Relaxed structures: H4NF

In H4NF, a fraction x of the F atoms was replaced by Cl. Every composition used one cell of 12 atoms with 2 of these sites, and the atoms and the lattice relaxed.

H4NF (P-43m), relaxed in HSE06 (VASP):
{"group": "P-43m", "cell": {"a": 3.28}, "sites": [["F", "1b", 0.5, 0.5, 0.5], ["H", "4e", 0.1821, 0.1821, 0.1821], ["N", "1a", 0, 0, 0]]}

H4NF (P-43m), relaxed in PBEsol (GPAW):
{"group": "P-43m", "cell": {"a": 3.22}, "sites": [["F", "1b", 0.5, 0.5, 0.5], ["H", "4e", 0.1888, 0.1888, 0.1888], ["N", "1a", 0, 0, 0]]}

H4NF (P-43m), relaxed in r2SCAN (VASP):
{"group": "P-43m", "cell": {"a": 3.248}, "sites": [["F", "1b", 0.5, 0.5, 0.5], ["H", "4e", 0.1844, 0.1844, 0.1844], ["N", "1a", 0, 0, 0]]}

H4NF (P-43m), relaxed in rVV10 (Quantum ESPRESSO):
{"group": "P-43m", "cell": {"a": 3.276}, "sites": [["F", "1b", 0.5, 0.5, 0.5], ["H", "4e", 0.1841, 0.1841, 0.1841], ["N", "1a", 0, 0, 0]]}

H4NF (P-43m), relaxed in vdW-DF3-opt2 (Quantum ESPRESSO):
{"group": "P-43m", "cell": {"a": 3.266}, "sites": [["F", "1b", 0.5, 0.5, 0.5], ["H", "4e", 0.1867, 0.1867, 0.1867], ["N", "1a", 0, 0, 0]]}

H4NF (P-43m), relaxed in MS2 (GPAW):
{"group": "P-43m", "cell": {"a": 3.255}, "sites": [["F", "1b", 0.5, 0.5, 0.5], ["H", "4e", 0.1837, 0.1837, 0.1837], ["N", "1a", 0, 0, 0]]}

H8N2ClF (F-43m), unstable to distortion according to a learned potential, relaxed in PBEsol (GPAW):
{"group": "F-43m", "cell": {"a": 7.115}, "sites": [["Cl", "4d", 0.25, 0.25, 0.75], ["F", "4c", 0.25, 0.25, 0.25], ["H", "16e", 0.0849, 0.0849, 0.9151], ["H", "16e", 0.0854, 0.0854, 0.4146], ["N", "4a", 0, 0, 0], ["N", "4b", 0, 0, 0.5]]}

H8N2ClF (F-43m), unstable to distortion according to a learned potential, relaxed in r2SCAN (VASP):
{"group": "F-43m", "cell": {"a": 7.18}, "sites": [["Cl", "4d", 0.25, 0.25, 0.75], ["F", "4c", 0.25, 0.25, 0.25], ["H", "16e", 0.083, 0.083, 0.917], ["H", "16e", 0.0834, 0.0834, 0.4166], ["N", "4a", 0, 0, 0], ["N", "4b", 0, 0, 0.5]]}

H8N2ClF (F-43m), unstable to distortion according to a learned potential, relaxed in rVV10 (Quantum ESPRESSO):
{"group": "F-43m", "cell": {"a": 7.217}, "sites": [["Cl", "4d", 0.25, 0.25, 0.75], ["F", "4c", 0.25, 0.25, 0.25], ["H", "16e", 0.083, 0.083, 0.917], ["H", "16e", 0.0836, 0.0836, 0.4164], ["N", "4a", 0, 0, 0], ["N", "4b", 0, 0, 0.5]]}

H8N2ClF (F-43m), unstable to distortion according to a learned potential, relaxed in vdW-DF3-opt2 (Quantum ESPRESSO):
{"group": "F-43m", "cell": {"a": 7.19}, "sites": [["Cl", "4d", 0.25, 0.25, 0.75], ["F", "4c", 0.25, 0.25, 0.25], ["H", "16e", 0.0843, 0.0843, 0.9157], ["H", "16e", 0.0848, 0.0848, 0.4152], ["N", "4a", 0, 0, 0], ["N", "4b", 0, 0, 0.5]]}

H8N2ClF (F-43m), unstable to distortion according to a learned potential, relaxed in MS2 (GPAW):
{"group": "F-43m", "cell": {"a": 7.225}, "sites": [["Cl", "4d", 0.25, 0.25, 0.75], ["F", "4c", 0.25, 0.25, 0.25], ["H", "16e", 0.0822, 0.0822, 0.9178], ["H", "16e", 0.0828, 0.0828, 0.4172], ["N", "4a", 0, 0, 0], ["N", "4b", 0, 0, 0.5]]}

H4NCl (P-43m), relaxed in HSE06 (VASP):
{"group": "P-43m", "cell": {"a": 3.855}, "sites": [["Cl", "1b", 0.5, 0.5, 0.5], ["H", "4e", 0.1544, 0.1544, 0.1544], ["N", "1a", 0, 0, 0]]}

H4NCl (P-43m), relaxed in PBEsol (GPAW):
{"group": "P-43m", "cell": {"a": 3.776}, "sites": [["Cl", "1b", 0.5, 0.5, 0.5], ["H", "4e", 0.1603, 0.1603, 0.1603], ["N", "1a", 0, 0, 0]]}

H4NCl (P-43m), relaxed in r2SCAN (VASP):
{"group": "P-43m", "cell": {"a": 3.816}, "sites": [["Cl", "1b", 0.5, 0.5, 0.5], ["H", "4e", 0.1564, 0.1564, 0.1564], ["N", "1a", 0, 0, 0]]}

H4NCl (P-43m), relaxed in rVV10 (Quantum ESPRESSO):
{"group": "P-43m", "cell": {"a": 3.82}, "sites": [["Cl", "1b", 0.5, 0.5, 0.5], ["H", "4e", 0.1573, 0.1573, 0.1573], ["N", "1a", 0, 0, 0]]}

H4NCl (P-43m), relaxed in vdW-DF3-opt2 (Quantum ESPRESSO):
{"group": "P-43m", "cell": {"a": 3.801}, "sites": [["Cl", "1b", 0.5, 0.5, 0.5], ["H", "4e", 0.1599, 0.1599, 0.1599], ["N", "1a", 0, 0, 0]]}

H4NCl (P-43m), relaxed in MS2 (GPAW):
{"group": "P-43m", "cell": {"a": 3.843}, "sites": [["Cl", "1b", 0.5, 0.5, 0.5], ["H", "4e", 0.1549, 0.1549, 0.1549], ["N", "1a", 0, 0, 0]]}
